Relaxed crystal structures

MgB12C2 (Imma), relaxed in r2SCAN+rVV10:
{"group": "Imma", "cell": {"a": 5.598, "b": 9.793, "c": 7.913}, "sites": [["Mg", "4e", 0, 0.25, 0.1382], ["B", "8h", 0, 0.0937, 0.6814], ["B", "8h", 0, 0.1671, 0.4795], ["B", "16j", 0.1616, 0.0642, 0.3396], ["B", "16j", 0.2394, 0.0851, 0.948], ["C", "8h", 0, 0.1621, 0.8709]]}

LiBC (P63/mmc), relaxed in r2SCAN+rVV10:
{"group": "P6_3/mmc", "cell": {"a": 2.739, "c": 6.972}, "sites": [["Li", "2a", 0, 0, 0], ["B", "2c", "1/3", "2/3", 0.25], ["C", "2d", "1/3", "2/3", 0.75]]}

KB5C (P4mm), relaxed in r2SCAN+rVV10:
{"group": "P4mm", "cell": {"a": 4.198, "c": 3.954}, "sites": [["K", "1a", 0, 0, 0], ["B", "4f", 0.205, 0.5, 0.5034], ["B", "1b", 0.5, 0.5, 0.1907], ["C", "1b", 0.5, 0.5, 0.7864]]}

Li2MgB4C4 (P2/c), relaxed in r2SCAN+rVV10:
{"group": "P2/c", "cell": {"a": 7.14, "b": 5.46, "c": 4.742, "beta": 89.71}, "sites": [["Li", "2e", 0, 0.1265, 0.25], ["Li", "2e", 0, 0.6223, 0.25], ["Mg", "2f", 0.5, 0.1676, 0.25], ["B", "4g", 0.2456, 0.127, 0.585], ["B", "4g", 0.2421, 0.6206, 0.5802], ["C", "4g", 0.2512, 0.1248, 0.9183], ["C", "4g", 0.2358, 0.6261, 0.9131]]}

Li3AlB6C6 (P-31m), relaxed in r2SCAN+rVV10:
{"group": "P-31m", "cell": {"a": 4.713, "c": 6.724}, "sites": [["Li", "1a", 0, 0, 0], ["Li", "2c", "1/3", "2/3", 0], ["Al", "1b", 0, 0, 0.5], ["B", "6k", 0.3386, 0, 0.26], ["C", "6k", 0.6709, 0, 0.2581]]}

Na2MgB4C4 (P2/c), relaxed in r2SCAN+rVV10:
{"group": "P2/c", "cell": {"a": 7.784, "b": 5.527, "c": 4.8, "beta": 89.84}, "sites": [["Na", "2e", 0, 0.1224, 0.25], ["Na", "2e", 0, 0.6262, 0.25], ["Mg", "2f", 0.5, 0.1641, 0.25], ["B", "4g", 0.2688, 0.1274, 0.585], ["B", "4g", 0.2657, 0.6202, 0.5802], ["C", "4g", 0.2732, 0.1248, 0.9183], ["C", "4g", 0.2601, 0.626, 0.9131]]}

Li2BeB4C4 (P21/m), relaxed in r2SCAN+rVV10:
{"group": "P2_1/m", "cell": {"a": 6.713, "b": 5.443, "c": 4.714, "beta": 103.7}, "sites": [["Li", "2e", -0.0012, 0.25, 0.0021], ["Li", "2c", 0, 0, 0.5], ["Be", "2e", 0.4469, 0.25, 0.1533], ["B", "2e", 0.2669, 0.25, 0.4301], ["B", "2e", 0.7174, 0.25, 0.577], ["B", "4f", 0.2646, -0.0018, 0.9206], ["C", "2e", 0.259, 0.25, 0.7604], ["C", "2e", 0.7277, 0.25, 0.2471], ["C", "4f", 0.2666, 0.003, 0.2547]]}

Li2CaB4C4 (P2/c), relaxed in r2SCAN+rVV10:
{"group": "P2/c", "cell": {"a": 7.8, "b": 5.471, "c": 4.756, "beta": 89.76}, "sites": [["Li", "2e", 0, 0.1241, 0.25], ["Li", "2e", 0, 0.6237, 0.25], ["Ca", "2f", 0.5, 0.2025, 0.25], ["B", "4g", 0.2276, 0.1261, 0.5844], ["B", "4g", 0.2192, 0.6214, 0.5798], ["C", "4g", 0.2323, 0.125, 0.9163], ["C", "4g", 0.2147, 0.6249, 0.914]]}

LiMgB3C3 (P6322), relaxed in r2SCAN+rVV10:
{"group": "P6_322", "cell": {"a": 4.74, "c": 7.132}, "sites": [["Li", "2b", 0, 0, 0.25], ["Mg", "2c", "1/3", "2/3", 0.25], ["B", "6g", 0.3324, 0, 0], ["C", "6g", 0.6676, 0, 0]]}

Li2MgB4C4 (C2/m), relaxed in r2SCAN+rVV10:
{"group": "C2/m", "cell": {"a": 9.47, "b": 10.92, "c": 7.167, "beta": 89.72}, "sites": [["Li", "4g", 0, 0.1257, 0], ["Li", "4g", 0, 0.3727, 0], ["Li", "4i", 0.2521, 0, -0.0052], ["Li", "4e", 0.25, 0.25, 0], ["Mg", "4h", 0, 0.1507, 0.5], ["Mg", "4i", 0.2807, 0, 0.4957], ["B", "8j", 0.1672, 0.1262, 0.2432], ["B", "8j", 0.1639, 0.3732, 0.2452], ["B", "4i", 0.4189, 0, 0.2318], ["B", "4i", 0.9145, 0, 0.2556], ["B", "8j", 0.4141, 0.2474, 0.2416], ["C", "8j", 0.8315, 0.1258, 0.2548], ["C", "8j", 0.8326, 0.3765, 0.232], ["C", "4i", 0.0828, 0, 0.2615], ["C", "4i", 0.5842, 0, 0.2383], ["C", "8j", 0.0808, 0.2493, 0.2358]]}

RbB5C (P4/m), relaxed in r2SCAN+rVV10:
{"group": "P4/m", "cell": {"a": 8.256, "c": 4.25}, "sites": [["Rb", "1a", 0, 0, 0], ["Rb", "1c", 0.5, 0.5, 0], ["Rb", "2e", 0, 0.5, 0], ["C", "4k", 0.1063, 0.2391, 0.5], ["B", "4k", 0.3969, 0.2397, 0.5], ["B", "4k", 0.246, 0.091, 0.5], ["B", "4k", 0.2455, 0.3907, 0.5], ["B", "8l", 0.2444, 0.2417, 0.2069]]}

Li2MgB4C4 (C2/c), relaxed in r2SCAN+rVV10:
{"group": "C2/c", "cell": {"a": 14.289, "b": 5.458, "c": 4.742, "beta": 89.93}, "sites": [["Li", "8f", 0.2487, 0.1234, 0.2437], ["Mg", "4e", 0, 0.1682, 0.25], ["B", "8f", 0.8732, 0.1272, 0.585], ["B", "8f", 0.8706, 0.6208, 0.5798], ["C", "8f", 0.8759, 0.1246, 0.9181], ["C", "8f", 0.8675, 0.6261, 0.9126]]}

Li2MgB4C4 (P21/m), relaxed in r2SCAN+rVV10:
{"group": "P2_1/m", "cell": {"a": 7.509, "b": 5.471, "c": 4.739, "beta": 104.36}, "sites": [["Li", "2e", 0.0022, 0.25, 0.0052], ["Li", "2c", 0, 0, 0.5], ["Mg", "2e", 0.476, 0.25, 0.1972], ["B", "2e", 0.241, 0.25, 0.4342], ["B", "2e", 0.7605, 0.25, 0.5769], ["B", "4f", 0.2382, -0.0016, 0.9262], ["C", "2e", 0.2394, 0.25, 0.7642], ["C", "2e", 0.7703, 0.25, 0.2463], ["C", "4f", 0.24, 0.0008, 0.2612]]}
